Relaxed structures: I41md TaAs(001) on Fd-3m MgCu2(100)

10 cells of TaAs(001) on 5 of MgCu2(100), with [3-10] along [01-3]; the film is strained by +0.9% and +0.9% in the plane and −0.6% along its normal. The learned potential PET-MAD placed the film on the substrate, for up to three pairs of terminations. DFT then relaxed up to 6 Å on each side of the interface, with the rest of the substrate held and the rest of the film rigid, and the same atoms of each slab alone.

The interface (40 As, 70 Cu, 35 Mg and 40 Ta atoms), relaxed in r2SCAN+rVV10:
185
Lattice="4.9071 9.8142 0 -9.8142 4.9071 0 0 0 35.84" pbc="T T F"
Mg -7.361 4.9 6.84
Mg -2.454 4.9 6.84
Mg -7.361 9.807 6.84
Mg -2.454 9.807 6.84
Mg 2.453 9.807 6.84
Cu 0.003 1.243 7.604
Cu -4.905 3.662 7.603
Cu 0.002 3.662 7.603
Cu -4.905 6.15 7.604
Cu 0.003 6.15 7.604
Cu -4.905 8.569 7.603
Cu 0.002 8.569 7.603
Cu -4.905 11.057 7.604
Cu 0.003 11.057 7.604
Cu -4.905 13.476 7.603
Mg -2.457 2.449 8.478
Mg -7.364 7.356 8.478
Mg -2.457 7.356 8.478
Mg 2.45 7.356 8.478
Mg -2.457 12.263 8.478
Cu -8.591 4.904 9.314
Cu -6.135 4.904 9.307
Cu -3.684 4.904 9.314
Cu -1.228 4.904 9.307
Cu 1.223 4.904 9.314
Cu -6.135 9.811 9.307
Cu -3.684 9.811 9.314
Cu -1.228 9.811 9.307
Cu 1.223 9.811 9.314
Cu 3.679 9.811 9.307
Mg -0.003 2.451 10.185
Mg -4.91 7.359 10.185
Mg -0.003 7.359 10.185
Mg -4.91 12.266 10.185
Mg -0.003 12.266 10.185
Cu -7.361 3.681 11.035
Cu -2.453 3.681 11.035
Cu -7.36 6.128 11.037
Cu -2.453 6.128 11.037
Cu 2.455 6.128 11.037
Cu -7.361 8.588 11.035
Cu -2.453 8.588 11.035
Cu 2.454 8.588 11.035
Cu -2.453 11.035 11.037
Cu 2.455 11.035 11.037
Mg -4.909 4.906 11.901
Mg -0.002 4.906 11.901
Mg -4.909 9.813 11.901
Mg -0.002 9.813 11.901
Mg 4.905 9.813 11.901
Cu -3.68 2.454 12.743
Cu -1.227 2.454 12.743
Cu 1.227 2.454 12.743
Cu -6.134 7.361 12.743
Cu -3.68 7.361 12.743
Cu -1.227 7.361 12.743
Cu 1.227 7.361 12.743
Cu 3.68 7.361 12.743
Cu -3.68 12.268 12.743
Cu -1.227 12.268 12.743
Mg -2.562 4.912 13.459
Mg -7.365 4.919 13.637
Mg -7.346 9.796 13.634
Mg -2.445 9.783 13.643
Mg 2.454 9.827 13.604
Cu -4.891 11.006 14.443
Cu 0.039 1.146 14.486
Cu -4.973 3.691 14.515
Cu 0.079 3.66 14.529
Cu 0.136 6.153 14.514
Cu -4.874 8.557 14.524
Cu -0.025 8.65 14.489
Cu -0.001 11.058 14.511
Cu -4.899 13.463 14.53
Cu -4.964 6.099 14.57
Mg -2.468 12.265 15.08
Mg -2.477 2.412 15.2
Mg 2.47 7.449 15.194
Mg -7.309 7.299 15.33
Mg -2.572 7.374 15.305
Cu -1.506 4.987 15.664
Cu -6.158 9.802 16.104
Cu -3.796 4.789 16.345
Cu 3.662 9.694 16.307
Cu 1.227 9.886 16.296
Cu -3.58 10.022 16.253
Cu -6.254 4.613 16.523
Cu -1.207 10.079 16.456
Cu -8.652 4.548 16.556
Mg 0.011 2.128 16.864
Mg -0.091 7.638 16.88
Mg -4.813 2.424 17.132
Mg -5.041 12.135 17.114
Mg -4.996 6.878 17.23
Cu 0.1 4.861 17.338
Cu 2.069 6.131 17.361
Cu -2.019 3.61 17.47
Cu -2.46 12.223 17.494
Cu -7.585 8.686 17.681
Cu -2.13 5.996 17.813
Cu -2.429 8.44 17.751
Cu -2.38 1.339 17.92
Cu -7.625 6.272 17.885
Cu 2.334 8.408 17.924
Cu -4.911 9.29 18.116
Ta -7.143 4.173 19.328
Ta 4.266 9.625 19.351
Ta 0.631 10.021 19.38
Ta -2.708 10.548 19.389
Ta -0.274 3.216 19.507
Ta -3.605 3.72 19.47
Ta 0.299 6.637 19.514
Ta -6.255 11.084 19.556
Ta -3.359 7.176 19.725
Ta -6.489 7.635 19.731
As -0.733 12.043 20.271
As -4.184 12.527 20.297
As -2.233 1.684 20.372
As 1.692 4.648 20.439
As -1.716 5.215 20.396
As -5.193 5.537 20.403
As -8.563 6.161 20.359
As 2.211 8.207 20.398
As -1.258 8.579 20.362
As -4.656 9.249 20.544
Ta -0.494 1.473 22.323
Ta 3.934 7.878 22.314
Ta 0.47 8.379 22.337
Ta 0.956 11.788 22.293
Ta -2.457 12.283 22.279
Ta -0.017 4.925 22.366
Ta -3.442 5.41 22.357
Ta -6.884 5.902 22.354
Ta -2.92 8.857 22.383
Ta -6.411 9.358 22.404
As 1.448 2.951 23.312
As -1.978 3.435 23.287
As -5.413 3.925 23.292
As -8.832 4.424 23.284
As 1.946 6.424 23.3
As -1.474 6.888 23.312
As -4.914 7.377 23.311
As 2.445 9.836 23.297
As -0.984 10.343 23.29
As -4.412 10.838 23.31
Ta -2.217 1.737 25.242
Ta 1.709 4.681 25.242
Ta -1.726 5.172 25.242
Ta -5.161 5.662 25.242
Ta -8.596 6.153 25.242
Ta 2.2 8.116 25.242
Ta -1.236 8.607 25.242
Ta -4.671 9.098 25.242
Ta -0.745 12.042 25.242
Ta -4.18 12.533 25.242
As -0.253 3.209 26.21
As -3.688 3.7 26.21
As -7.123 4.191 26.21
As 0.238 6.644 26.21
As -3.198 7.135 26.21
As -6.633 7.626 26.21
As 4.163 9.588 26.21
As 0.728 10.079 26.21
As -2.707 10.57 26.21
As -6.142 11.061 26.21
Ta 1.467 2.966 28.208
Ta -1.968 3.457 28.208
Ta -5.403 3.948 28.208
Ta -8.838 4.438 28.208
Ta 1.958 6.401 28.208
Ta -1.477 6.892 28.208
Ta -4.912 7.383 28.208
Ta 2.448 9.836 28.208
Ta -0.987 10.327 28.208
Ta -4.422 10.818 28.208
As -0.496 1.491 29.157
As -3.931 1.982 29.157
As -0.005 4.926 29.157
As -3.44 5.417 29.157
As -6.875 5.908 29.157
As 3.92 7.871 29.157
As 0.485 8.361 29.157
As -2.95 8.852 29.157
As -6.385 9.343 29.157
As -2.459 12.287 29.157

The strained slab of I41md TaAs(001) alone (40 As and 40 Ta atoms), relaxed in r2SCAN+rVV10:
80
Lattice="4.9071 9.8142 0 -9.8142 4.9071 0 0 0 23.04" pbc="T T F"
As -0.482 1.469 6.714
As -3.917 1.96 6.714
As 0.008 4.904 6.714
As -3.427 5.395 6.714
As -6.862 5.885 6.714
As 0.499 8.339 6.714
As -2.936 8.83 6.714
As -6.371 9.32 6.714
As -2.445 12.265 6.714
As -5.88 12.755 6.714
Ta -1.955 3.431 7.761
Ta -5.39 3.922 7.761
Ta -8.825 4.413 7.761
Ta 1.971 6.376 7.761
Ta -1.464 6.866 7.761
Ta -4.899 7.357 7.761
Ta -8.334 7.848 7.761
Ta 2.462 9.81 7.761
Ta -0.973 10.301 7.761
Ta -4.408 10.792 7.761
Ta -0.48 1.472 9.506
Ta -3.915 1.963 9.506
Ta 0.01 4.907 9.506
Ta -3.425 5.398 9.506
Ta -6.86 5.889 9.506
Ta 0.501 8.342 9.506
Ta -2.934 8.833 9.506
Ta -6.369 9.324 9.506
Ta -2.443 12.268 9.506
Ta -5.878 12.759 9.505
As -1.953 3.435 10.454
As -5.388 3.926 10.453
As -8.823 4.416 10.453
As 1.973 6.379 10.453
As -1.462 6.87 10.454
As -4.897 7.361 10.454
As -8.332 7.851 10.454
As 2.464 9.814 10.453
As -0.971 10.305 10.453
As -4.406 10.796 10.454
Ta -2.198 1.717 12.353
Ta 1.728 4.662 12.353
Ta -1.707 5.152 12.353
Ta -5.142 5.643 12.353
Ta -8.577 6.134 12.353
Ta 2.219 8.097 12.353
Ta -1.216 8.587 12.353
Ta -4.651 9.078 12.353
Ta -0.726 12.022 12.353
Ta -4.161 12.513 12.353
As -0.234 3.19 13.321
As -3.669 3.68 13.321
As -7.104 4.171 13.321
As 0.257 6.625 13.321
As -3.178 7.115 13.321
As -6.613 7.606 13.321
As 4.182 9.569 13.321
As 0.747 10.06 13.321
As -2.688 10.55 13.321
As -6.123 11.041 13.321
Ta -1.949 3.438 15.319
Ta -5.384 3.928 15.319
Ta -8.819 4.419 15.319
Ta 1.977 6.382 15.319
Ta -1.458 6.872 15.319
Ta -4.893 7.363 15.319
Ta -8.328 7.854 15.319
Ta 2.467 9.817 15.319
Ta -0.968 10.307 15.319
Ta -4.403 10.798 15.319
As -0.477 1.472 16.269
As -3.912 1.963 16.269
As 0.014 4.907 16.269
As -3.421 5.398 16.269
As -6.856 5.888 16.269
As 0.504 8.342 16.269
As -2.931 8.833 16.269
As -6.366 9.323 16.269
As -2.44 12.268 16.269
As -5.875 12.758 16.269

The interface (40 As, 70 Cu, 35 Mg and 40 Ta atoms), relaxed in r2SCAN+rVV10:
185
Lattice="4.9071 9.8142 0 -9.8142 4.9071 0 0 0 35.84" pbc="T T F"
Cu -0.004 1.272 6.853
Cu -4.909 3.638 6.853
Cu -0.001 3.638 6.853
Cu -4.911 6.18 6.853
Cu -0.004 6.18 6.853
Cu -4.909 8.545 6.853
Cu -0.001 8.545 6.853
Cu -4.911 11.087 6.853
Cu -0.004 11.087 6.853
Cu -4.909 13.452 6.853
Mg -2.46 2.456 7.52
Mg -7.367 7.363 7.52
Mg -2.46 7.363 7.52
Mg 2.448 7.363 7.52
Mg -2.46 12.27 7.52
Cu -8.588 4.907 8.462
Cu -6.142 4.907 8.456
Cu -3.681 4.908 8.462
Cu -1.235 4.907 8.456
Cu 1.227 4.907 8.462
Cu -6.142 9.814 8.456
Cu -3.681 9.815 8.462
Cu -1.235 9.814 8.456
Cu 1.227 9.815 8.462
Cu 3.673 9.814 8.456
Mg -0.003 2.451 9.323
Mg -4.911 7.359 9.323
Mg -0.003 7.359 9.323
Mg -4.911 12.266 9.323
Mg -0.003 12.266 9.323
Cu -2.455 1.229 10.158
Cu -2.454 3.679 10.159
Cu -7.363 6.136 10.158
Cu -2.455 6.136 10.158
Cu 2.452 6.137 10.158
Cu -7.361 8.586 10.159
Cu -2.454 8.586 10.159
Cu 2.453 8.586 10.159
Cu -2.455 11.044 10.158
Cu -2.454 13.493 10.159
Mg -4.908 4.905 11.037
Mg -0.001 4.905 11.037
Mg -4.908 9.812 11.037
Mg -0.001 9.812 11.037
Mg 4.906 9.812 11.037
Cu -3.68 2.454 11.875
Cu -1.227 2.454 11.875
Cu 1.227 2.454 11.875
Cu -6.134 7.361 11.875
Cu -3.68 7.361 11.875
Cu -1.227 7.361 11.875
Cu 1.227 7.361 11.875
Cu 3.68 7.361 11.875
Cu -3.68 12.268 11.875
Cu -1.227 12.268 11.875
Mg -2.463 4.89 12.736
Mg -7.366 9.784 12.729
Mg -2.449 9.844 12.731
Mg 2.462 9.832 12.737
Mg -7.36 4.907 12.846
Cu -4.901 8.583 13.535
Cu -4.912 11.043 13.534
Cu 0.022 3.668 13.586
Cu -4.98 6.121 13.648
Cu 0.027 6.117 13.557
Cu -0.027 8.603 13.559
Cu -0.023 11.052 13.586
Cu -4.833 13.507 13.648
Cu 0.034 1.221 13.671
Cu -4.941 3.684 13.672
Mg -2.452 2.453 14.537
Mg -2.493 7.358 14.472
Mg 2.494 7.363 14.468
Mg -7.565 7.33 14.655
Mg -2.25 12.295 14.654
Cu -1.208 4.899 15.226
Cu -6.178 9.8 15.187
Cu -3.636 9.826 15.191
Cu 1.209 9.823 15.225
Cu -3.63 4.936 15.285
Cu 1.272 4.929 15.307
Cu -1.271 9.79 15.311
Cu 3.633 9.783 15.287
Cu -8.581 4.882 15.633
Cu -6.138 4.929 15.633
Mg 0.002 7.36 15.969
Mg -5.04 7.47 15.986
Mg -4.773 12.156 15.982
Mg -4.94 2.71 17.037
Cu -2.353 3.652 16.982
Cu 2.085 8.509 17.049
Cu 2.357 11.067 16.982
Mg 0.034 2.19 17.051
Cu -2.077 6.213 17.052
Cu 2.563 6.181 17.102
Cu -2.568 8.539 17.111
Cu -7.313 8.605 17.176
Cu -2.503 11.019 17.181
Mg -4.914 9.815 17.377
Mg 0.086 5.137 17.635
Mg -0.078 9.579 17.635
Mg -4.268 5.584 17.689
Cu -7.105 6.179 17.686
Mg 4.277 9.128 17.693
Cu -2.699 13.447 17.685
Ta -2.194 4.169 19.448
Ta 1.727 7.208 19.388
Ta -1.709 7.508 19.391
Ta 2.213 10.548 19.447
Ta -5.193 8.006 19.453
Ta -4.597 11.617 19.455
Ta 1.371 3.567 19.557
Ta -1.353 11.153 19.558
Ta -5.755 4.572 19.653
Ta -8.949 5.236 19.653
As -0.168 5.607 20.338
As 0.188 9.11 20.337
As -3.219 9.521 20.317
As -6.574 10.102 20.316
As -0.733 2.223 20.366
As -4.154 2.679 20.366
As -3.678 6.093 20.388
As 3.696 8.622 20.389
As -7.02 6.615 20.518
As -2.776 13.01 20.521
Ta -0.474 3.935 22.335
Ta 0.01 7.358 22.311
Ta -3.434 7.851 22.33
Ta 0.494 10.782 22.335
Ta -6.359 11.772 22.33
Ta -0.954 0.502 22.356
Ta -3.933 4.4 22.356
Ta -7.351 4.905 22.43
Ta -6.851 8.383 22.375
Ta -2.943 11.241 22.377
As 0.993 1.987 23.321
As -2.444 2.451 23.299
As 1.482 5.42 23.3
As -1.951 5.887 23.289
As -5.376 6.388 23.326
As 1.971 8.829 23.289
As -1.461 9.296 23.301
As -4.897 9.811 23.309
As -0.973 12.73 23.321
As -4.418 13.235 23.326
Ta -0.726 2.206 25.249
Ta -4.161 2.696 25.249
Ta -0.235 5.641 25.249
Ta -3.67 6.132 25.249
Ta -7.105 6.622 25.249
Ta 3.69 8.585 25.249
Ta 0.255 9.076 25.249
Ta -3.18 9.566 25.249
Ta -6.615 10.057 25.249
Ta -2.689 13.002 25.249
As 1.237 3.677 26.218
As -2.198 4.168 26.218
As -5.633 4.659 26.218
As -9.068 5.149 26.218
As 1.728 7.112 26.218
As -1.707 7.603 26.218
As -5.142 8.094 26.218
As 2.218 10.547 26.218
As -1.217 11.038 26.218
As -4.652 11.528 26.218
Ta -2.441 2.448 28.216
Ta -5.876 2.938 28.216
Ta 1.485 5.392 28.216
Ta -1.95 5.883 28.216
Ta -5.385 6.373 28.216
Ta -8.82 6.864 28.216
Ta 1.975 8.827 28.216
Ta -1.46 9.318 28.216
Ta -4.895 9.808 28.216
Ta -4.404 13.243 28.216
As -0.972 0.485 29.165
As -0.481 3.92 29.165
As -3.916 4.411 29.165
As -7.351 4.901 29.165
As 0.01 7.355 29.165
As -3.425 7.846 29.165
As -6.86 8.336 29.165
As 0.5 10.79 29.165
As -2.935 11.281 29.165
As -6.369 11.771 29.165
